Relaxed structures: R-3m PtCoO2(11-20) on C2/c Y2SiO5(10-1)

3 cells of PtCoO2(11-20) on 1 of Y2SiO5(10-1), with [2-201] along [010]; the film is strained by −0.5% and −3.1% in the plane and +1.7% along its normal. The learned potential PET-MAD placed the film on the substrate, for up to three pairs of terminations. DFT then relaxed up to 6 Å on each side of the interface, with the rest of the substrate held and the rest of the film rigid, and the same atoms of each slab alone.

The interface (27 Co, 134 O, 27 Pt, 16 Si and 32 Y atoms), relaxed in r2SCAN+rVV10:
236
Lattice="6.704 0 0 0 12.4875 0 0 0 46.08" pbc="T T F"
O 2.984 3.178 6.842
O 0.395 9.418 6.816
O 1.784 0.654 6.978
O 1.585 6.897 6.982
Y 1.71 4.808 7.541
Y 1.655 11.051 7.535
Si 2.59 1.858 7.691
Si 0.768 8.102 7.68
O 6.327 4.35 7.771
O 3.739 10.589 7.772
O 3.911 1.316 8.529
Y 5.967 2.315 8.485
O 6.143 7.563 8.507
Y 4.083 8.552 8.487
O 1.522 2.506 8.806
O 1.824 8.751 8.807
O 6.327 0.091 9.173
O 3.731 6.327 9.173
Y 5.83 5.545 9.577
Y 4.233 11.784 9.581
O 1.383 5.298 9.754
O 1.971 11.54 9.75
O 5.968 3.351 10.367
Si 2.751 5.924 10.414
O 4.085 9.591 10.369
Si 0.605 12.168 10.41
Y 1.646 3.095 10.944
Y 1.706 9.342 10.944
O 3.372 4.613 11.148
O 6.68 10.858 11.141
O 0.918 0.916 11.38
O 2.44 7.162 11.38
O 5.743 5.852 11.898
O 4.314 12.095 11.9
O 3.344 2.121 12.185
O 0.009 8.365 12.185
Y 5.062 3.652 12.376
Y 4.994 9.896 12.376
Si 3.963 0.807 12.927
O 0.649 3.321 12.856
Si 6.093 7.051 12.927
O 2.703 9.565 12.856
Y 0.849 1.166 13.599
Y 2.503 7.409 13.599
O 5.29 1.431 13.671
O 4.766 7.675 13.671
O 2.914 0.32 14.074
O 0.438 6.564 14.074
O 2.914 5.276 14.274
O 0.438 11.52 14.274
O 5.29 4.165 14.676
Y 0.849 4.43 14.749
O 4.766 10.408 14.676
Y 2.503 10.674 14.749
Si 3.963 4.789 15.42
Si 6.093 11.032 15.42
O 0.649 2.274 15.491
O 2.703 8.518 15.491
Y 5.062 1.943 15.971
Y 4.994 8.187 15.971
O 3.344 3.474 16.163
O 0.009 9.718 16.163
O 4.334 6.005 16.413
O 5.722 12.249 16.413
O 0.982 4.715 17
O 2.37 10.959 17
O 3.361 1.002 17.251
O 6.695 7.246 17.251
Y 1.642 2.533 17.442
Y 1.71 8.777 17.442
O 6.055 2.202 17.922
O 4.001 8.446 17.922
Si 0.611 5.932 17.994
Si 2.741 12.175 17.994
Y 5.855 0.046 18.665
O 1.414 0.312 18.738
Y 4.201 6.29 18.665
O 1.938 6.556 18.738
O 6.266 5.444 19.14
O 3.79 11.688 19.14
O 3.79 4.157 19.34
O 6.266 10.4 19.34
O 1.414 3.046 19.742
O 1.938 9.289 19.742
Y 5.855 3.311 19.815
Y 4.201 9.555 19.815
Si 2.741 3.669 20.486
Si 0.611 9.913 20.486
O 6.055 1.155 20.558
O 4.001 7.399 20.558
Y 1.642 0.824 21.038
Y 1.71 7.068 21.038
O 3.369 2.329 21.194
O 6.673 8.592 21.2
O 2.388 4.855 21.54
O 0.978 11.146 21.456
O 5.736 3.539 22.031
O 4.181 9.77 22.06
O 0.001 6.085 22.266
Y 5.068 1.321 22.413
O 3.268 12.309 22.393
Y 4.971 7.63 22.492
Si 6.063 4.777 22.986
O 0.744 1.192 23.073
O 2.646 7.318 23.098
Si 4.017 11.011 23.061
O 5.444 11.634 23.547
O 4.683 5.403 23.65
Y 1.055 11.525 23.737
Y 2.391 5.235 23.854
O 0.332 4.344 24.232
O 0.596 9.389 24.168
O 3.147 10.683 24.419
O 5.15 1.741 24.54
O 4.771 8.366 24.669
O 2.822 3.142 24.795
Y 2.494 8.429 25.007
Y 0.656 2.159 25.137
Si 6.243 8.775 25.258
Si 4.141 2.568 25.519
O 0.214 7.302 25.501
O 0.525 12.463 25.658
Y 5.201 5.804 25.839
Y 5.069 12.075 25.814
O 2.997 6.397 25.859
O 5.203 3.603 26.235
O 6.088 9.921 26.397
O 3.908 1.417 26.645
O 2.034 9.97 27.693
O 6.498 1.698 27.809
Co 2.821 6.72 27.818
Co 0.385 10.909 27.759
Co 4.838 2.597 27.906
O 1.241 7.69 27.857
Pt 1.544 2.643 28.042
O 3.263 3.571 27.975
O 4.475 5.857 27.973
Pt 3.7 10.908 28.031
O 5.482 11.841 27.979
Pt 6.242 6.836 28.126
Co 6.057 0.55 29.244
Co 1.637 8.865 29.187
O 0.008 9.812 29.222
O 0.953 12.055 29.201
Pt 2.683 0.529 29.308
O 4.442 1.486 29.339
O 5.461 3.744 29.29
Pt 0.515 4.698 29.312
Co 3.858 4.703 29.3
O 2.268 5.662 29.29
O 3.235 7.899 29.26
Pt 4.956 8.873 29.28
O 6.572 1.674 30.726
Co 4.966 2.625 30.734
Co 2.745 6.799 30.718
O 1.143 7.754 30.715
O 2.101 10.008 30.702
Co 0.492 10.95 30.675
O 5.592 11.904 30.728
Pt 1.608 2.621 30.791
O 3.356 3.575 30.753
O 4.357 5.849 30.757
Pt 6.099 6.797 30.801
Pt 3.844 10.959 30.778
Co 6.087 0.544 32.144
Co 1.621 8.883 32.135
O 0.013 9.832 32.138
O 0.988 12.077 32.133
Pt 2.729 0.543 32.165
O 4.476 1.494 32.163
O 5.465 3.765 32.158
Pt 0.505 4.714 32.165
Co 3.855 4.714 32.158
O 2.249 5.666 32.153
O 3.229 7.932 32.151
Pt 4.973 8.883 32.155
O 6.576 1.689 33.582
Pt 1.619 2.634 33.582
Co 4.972 2.633 33.581
O 3.367 3.576 33.58
O 4.341 5.851 33.582
Co 2.738 6.795 33.581
Pt 6.088 6.797 33.582
O 1.132 7.738 33.58
O 2.107 10.014 33.582
Co 0.503 10.958 33.581
Pt 3.853 10.959 33.582
O 5.601 11.901 33.58
Pt 2.736 0.551 34.977
Co 6.089 0.551 35.006
O 4.485 1.503 35.001
O 5.458 3.761 35.002
Pt 0.502 4.714 34.977
Co 3.855 4.713 35.006
O 2.25 5.666 35.001
O 3.224 7.923 35.002
Co 1.62 8.876 35.006
Pt 4.971 8.876 34.977
O 0.016 9.828 35.001
O 0.989 12.086 35.002
O 6.576 1.678 36.424
Pt 1.619 2.631 36.374
Co 4.973 2.631 36.425
O 3.368 3.583 36.421
O 4.341 5.84 36.424
Co 2.738 6.794 36.425
Pt 6.088 6.793 36.374
O 1.133 7.746 36.421
O 2.107 10.003 36.424
Co 0.503 10.957 36.425
Pt 3.853 10.956 36.374
O 5.602 11.908 36.421
Pt 2.736 0.55 37.851
Co 6.089 0.548 37.906
O 4.482 1.474 37.853
O 5.461 3.785 37.858
Pt 0.502 4.712 37.851
Co 3.854 4.711 37.906
O 2.247 5.636 37.853
O 3.227 7.948 37.858
Co 1.62 8.873 37.906
Pt 4.971 8.875 37.851
O 0.013 9.799 37.853
O 0.992 12.11 37.858
Pt 1.62 2.629 39.099
Pt 6.089 6.792 39.099
Pt 3.855 10.954 39.099
Co 4.97 2.626 39.226
Co 2.735 6.788 39.226
Co 0.5 10.951 39.226
O 6.585 1.743 39.258
O 3.356 3.514 39.256
O 4.35 5.906 39.258
O 1.122 7.676 39.256
O 2.115 10.068 39.258
O 5.591 11.839 39.256

The strained slab of R-3m PtCoO2(11-20) alone (27 Co, 54 O and 27 Pt atoms), relaxed in r2SCAN+rVV10:
108
Lattice="6.704 0 0 0 12.4875 0 0 0 25.6" pbc="T T F"
O 6.585 1.738 7.101
O 3.368 3.524 7.1
O 4.35 5.9 7.101
O 1.133 7.686 7.1
O 2.115 10.063 7.101
O 5.602 11.849 7.1
Co 4.976 2.63 7.156
Co 2.741 6.793 7.156
Co 0.507 10.955 7.156
Pt 1.624 2.631 7.268
Pt 6.093 6.793 7.268
Pt 3.859 10.956 7.268
Pt 2.741 0.549 8.502
Co 6.094 0.549 8.453
O 4.487 1.481 8.512
O 5.466 3.779 8.512
Pt 0.507 4.712 8.501
Co 3.859 4.712 8.453
O 2.252 5.644 8.512
O 3.231 7.942 8.512
Co 1.624 8.874 8.453
Pt 4.976 8.874 8.502
O 0.018 9.806 8.512
O 0.996 12.104 8.512
Co 4.976 2.63 9.944
Co 2.741 6.793 9.944
Co 0.507 10.955 9.944
O 6.582 1.681 9.951
Pt 1.624 2.631 9.998
O 3.37 3.58 9.951
O 4.348 5.844 9.951
Pt 6.093 6.793 9.998
O 1.135 7.742 9.951
O 2.113 10.006 9.951
Pt 3.859 10.956 9.998
O 5.605 11.905 9.951
Pt 2.741 0.55 11.377
Co 6.094 0.549 11.368
O 4.486 1.499 11.371
O 5.467 3.761 11.371
Pt 0.507 4.712 11.377
Co 3.859 4.711 11.368
O 2.251 5.662 11.371
O 3.232 7.924 11.371
Co 1.624 8.874 11.368
Pt 4.976 8.875 11.377
O 0.017 9.824 11.371
O 0.997 12.086 11.371
O 6.58 1.686 12.803
Pt 1.623 2.631 12.804
Co 4.977 2.63 12.803
O 3.371 3.573 12.802
O 4.346 5.848 12.803
Co 2.742 6.792 12.803
Pt 6.092 6.794 12.804
O 1.136 7.736 12.802
O 2.111 10.011 12.803
Co 0.507 10.955 12.803
Pt 3.858 10.956 12.804
O 5.606 11.898 12.802
Pt 2.741 0.549 14.199
Co 6.094 0.548 14.227
O 4.49 1.5 14.223
O 5.463 3.758 14.224
Pt 0.506 4.711 14.199
Co 3.859 4.71 14.227
O 2.255 5.663 14.223
O 3.228 7.92 14.224
Co 1.624 8.873 14.227
Pt 4.975 8.874 14.199
O 0.02 9.825 14.223
O 0.994 12.083 14.224
O 6.58 1.675 15.646
Pt 1.623 2.628 15.596
Co 4.977 2.629 15.647
O 3.372 3.58 15.643
O 4.346 5.838 15.646
Co 2.742 6.791 15.647
Pt 6.093 6.791 15.596
O 1.138 7.743 15.643
O 2.111 10 15.646
Co 0.508 10.954 15.647
Pt 3.858 10.953 15.596
O 5.607 11.905 15.643
Pt 2.741 0.547 17.073
Co 6.094 0.546 17.128
O 4.487 1.471 17.075
O 5.466 3.782 17.08
Pt 0.506 4.709 17.073
Co 3.859 4.708 17.128
O 2.252 5.634 17.075
O 3.231 7.945 17.08
Co 1.624 8.871 17.128
Pt 4.976 8.872 17.073
O 0.017 9.796 17.075
O 0.997 12.107 17.08
Pt 1.624 2.627 18.321
Pt 6.094 6.789 18.321
Pt 3.859 10.951 18.321
Co 4.974 2.623 18.448
Co 2.739 6.785 18.448
Co 0.505 10.948 18.448
O 6.589 1.741 18.479
O 3.361 3.511 18.477
O 4.354 5.903 18.479
O 1.126 7.673 18.477
O 2.12 10.066 18.479
O 5.596 11.836 18.477

The interface (27 Co, 134 O, 27 Pt, 16 Si and 32 Y atoms), relaxed in r2SCAN+rVV10:
236
Lattice="6.704 0 0 0 12.4875 0 0 0 46.08" pbc="T T F"
O 3.948 6.205 6.789
O 6.107 12.444 6.791
O 1.373 5.324 7.228
O 1.976 11.562 7.225
Y 5.903 5.537 7.376
Y 4.15 11.778 7.372
Si 2.784 5.902 7.857
Si 0.568 12.144 7.858
O 6 3.556 7.982
O 4.055 9.799 7.983
Y 1.461 3.179 8.489
Y 1.892 9.421 8.49
O 0.897 0.965 8.797
O 3.217 4.616 8.797
O 2.464 7.208 8.8
O 0.14 10.86 8.804
O 5.678 5.846 9.515
O 4.377 12.091 9.511
O 3.307 2.072 9.63
O 0.044 8.314 9.631
Y 4.96 3.655 9.909
Y 5.098 9.901 9.909
O 0.611 3.321 10.42
O 2.741 9.565 10.42
Si 3.933 0.823 10.462
Si 6.122 7.066 10.465
Y 0.798 1.146 11.087
Y 2.554 7.391 11.088
O 5.234 1.468 11.221
O 4.821 7.712 11.224
O 2.868 0.327 11.581
O 0.482 6.572 11.587
O 2.921 5.271 11.823
O 0.429 11.515 11.822
O 5.29 4.165 12.226
O 4.766 10.408 12.226
Y 0.849 4.43 12.298
Y 2.503 10.674 12.298
O 0.649 2.274 13.041
Si 3.963 4.789 12.97
O 2.703 8.518 13.041
Si 6.093 11.032 12.97
Y 5.062 1.943 13.521
Y 4.994 8.187 13.521
O 3.344 3.474 13.712
O 0.009 9.718 13.712
O 4.334 6.005 13.963
O 5.722 12.249 13.963
O 0.982 4.715 14.55
O 2.37 10.959 14.55
O 3.361 1.002 14.801
O 6.695 7.246 14.801
Y 1.642 2.533 14.992
Y 1.71 8.777 14.992
O 6.055 2.202 15.472
Si 0.611 5.932 15.543
O 4.001 8.446 15.472
Si 2.741 12.175 15.543
Y 5.855 0.046 16.215
Y 4.201 6.29 16.215
O 1.414 0.312 16.287
O 1.938 6.556 16.287
O 6.266 5.444 16.689
O 3.79 11.688 16.689
O 3.79 4.157 16.889
O 6.266 10.4 16.889
O 1.414 3.046 17.292
O 1.938 9.289 17.292
Y 5.855 3.311 17.364
Y 4.201 9.555 17.364
Si 2.741 3.669 18.036
Si 0.611 9.913 18.036
O 6.055 1.155 18.107
O 4.001 7.399 18.107
Y 1.642 0.824 18.587
Y 1.71 7.068 18.587
O 3.361 2.355 18.778
O 6.695 8.599 18.778
O 2.37 4.886 19.029
O 0.982 11.13 19.029
O 5.722 3.596 19.616
O 4.334 9.84 19.616
O 0.009 6.127 19.867
O 3.344 12.37 19.867
Y 5.062 1.414 20.058
Y 4.994 7.658 20.058
O 0.649 1.083 20.538
O 2.703 7.327 20.538
Si 6.093 4.812 20.609
Si 3.963 11.056 20.609
Y 2.557 5.192 21.312
Y 0.821 11.422 21.31
O 5.281 11.712 21.335
O 4.78 5.449 21.367
O 0.487 4.346 21.718
O 2.882 10.539 21.709
O 0.432 9.084 21.858
O 2.93 2.99 22.012
O 5.267 1.885 22.334
Y 0.838 2.247 22.376
O 4.751 8.073 22.392
Y 2.504 8.438 22.409
Si 6.056 8.803 23.03
Si 4.062 2.666 23.115
O 0.748 0.152 23.163
O 2.657 6.332 23.31
O 5.705 10.218 23.692
Y 5.055 12.353 23.651
O 4.586 3.989 23.855
Y 4.888 6.13 23.95
O 6.525 7.758 24.218
O 3.691 1.649 24.348
O 1.175 2.612 24.542
O 3.14 11.431 24.533
O 2.248 8.825 24.646
Y 1.539 0.439 25.233
O 0.058 5.012 25.228
Y 1.764 6.592 25.356
Si 2.895 10.101 25.421
O 6.135 12.255 25.508
Si 0.759 3.609 25.754
Y 6.318 10.162 25.802
O 3.837 6.012 25.909
Y 4.29 3.52 26.02
O 4.267 9.601 26.101
O 6.354 2.684 26.54
O 2.166 4.122 26.457
O 1.738 10.645 26.459
Co 3.22 5.431 27.796
O 1.643 6.458 27.828
Co 5.75 1.367 27.875
O 4.043 2.222 27.855
O 4.888 4.562 27.92
O 0.583 0.394 27.952
Pt 2.307 1.298 28.032
Pt 6.621 5.513 28.044
O 2.728 8.672 28.01
Co 1.194 9.601 28.01
O 6.22 10.509 28.013
Pt 4.442 9.582 28.199
O 3.826 6.562 29.241
O 5.141 0.203 29.268
O 6.078 2.456 29.334
Co 4.456 3.388 29.29
O 2.834 4.35 29.309
Co 2.222 7.515 29.305
Co 0.04 11.731 29.318
Pt 1.114 3.385 29.355
Pt 5.583 7.515 29.363
O 0.631 8.478 29.392
O 1.638 10.803 29.404
Pt 3.376 11.754 29.362
Co 3.346 5.461 30.739
O 0.499 0.368 30.783
Pt 2.242 1.315 30.826
Co 5.595 1.309 30.75
O 3.986 2.255 30.767
O 4.947 4.51 30.762
Pt 6.698 5.449 30.812
O 1.737 6.394 30.777
O 2.733 8.655 30.776
Co 1.13 9.628 30.793
Pt 4.48 9.619 30.806
O 6.224 10.582 30.782
O 5.105 0.173 32.19
O 6.078 2.432 32.199
Pt 1.12 3.382 32.212
Co 4.47 3.383 32.191
O 2.863 4.336 32.192
O 3.843 6.588 32.188
Co 2.236 7.534 32.197
Pt 5.583 7.544 32.208
O 0.629 8.489 32.206
O 1.618 10.763 32.212
Co 0.007 11.712 32.199
Pt 3.366 11.707 32.209
O 0.49 0.356 33.63
Pt 2.237 1.301 33.63
Co 5.59 1.3 33.629
O 3.985 2.243 33.628
O 4.959 4.519 33.63
Pt 0.002 5.464 33.63
Co 3.356 5.462 33.629
O 1.75 6.406 33.628
O 2.725 8.681 33.63
Co 1.121 9.625 33.629
Pt 4.471 9.626 33.63
O 6.219 10.568 33.628
O 5.103 0.17 35.049
Pt 1.12 3.381 35.025
O 2.868 4.333 35.049
Pt 5.589 7.543 35.025
O 0.634 8.495 35.049
Pt 3.354 11.706 35.025
O 6.077 2.428 35.05
Co 4.473 3.38 35.054
O 3.842 6.59 35.05
Co 2.238 7.543 35.054
O 1.607 10.753 35.05
Co 0.003 11.705 35.054
Pt 2.237 1.298 36.422
Pt 0.002 5.461 36.422
Pt 4.472 9.623 36.422
O 0.49 0.345 36.472
Co 5.591 1.299 36.473
O 3.986 2.25 36.469
O 4.959 4.508 36.472
Co 3.356 5.461 36.473
O 1.751 6.413 36.469
O 2.725 8.67 36.472
Co 1.121 9.624 36.473
O 6.221 10.575 36.469
O 5.1 0.141 37.901
O 6.079 2.452 37.906
Pt 1.12 3.379 37.899
O 2.866 4.304 37.901
O 3.845 6.615 37.906
Pt 5.589 7.542 37.899
O 0.631 8.466 37.901
O 1.61 10.777 37.906
Pt 3.354 11.704 37.899
Co 4.473 3.378 37.954
Co 2.238 7.54 37.954
Co 0.003 11.703 37.954
Pt 2.238 1.296 39.148
Pt 0.003 5.459 39.148
Pt 4.473 9.621 39.148
O 0.499 0.41 39.306
Co 5.588 1.293 39.274
O 3.974 2.181 39.304
O 4.968 4.573 39.306
Co 3.353 5.455 39.274
O 1.74 6.343 39.304
O 2.733 8.736 39.306
Co 1.118 9.618 39.274
O 6.209 10.506 39.304
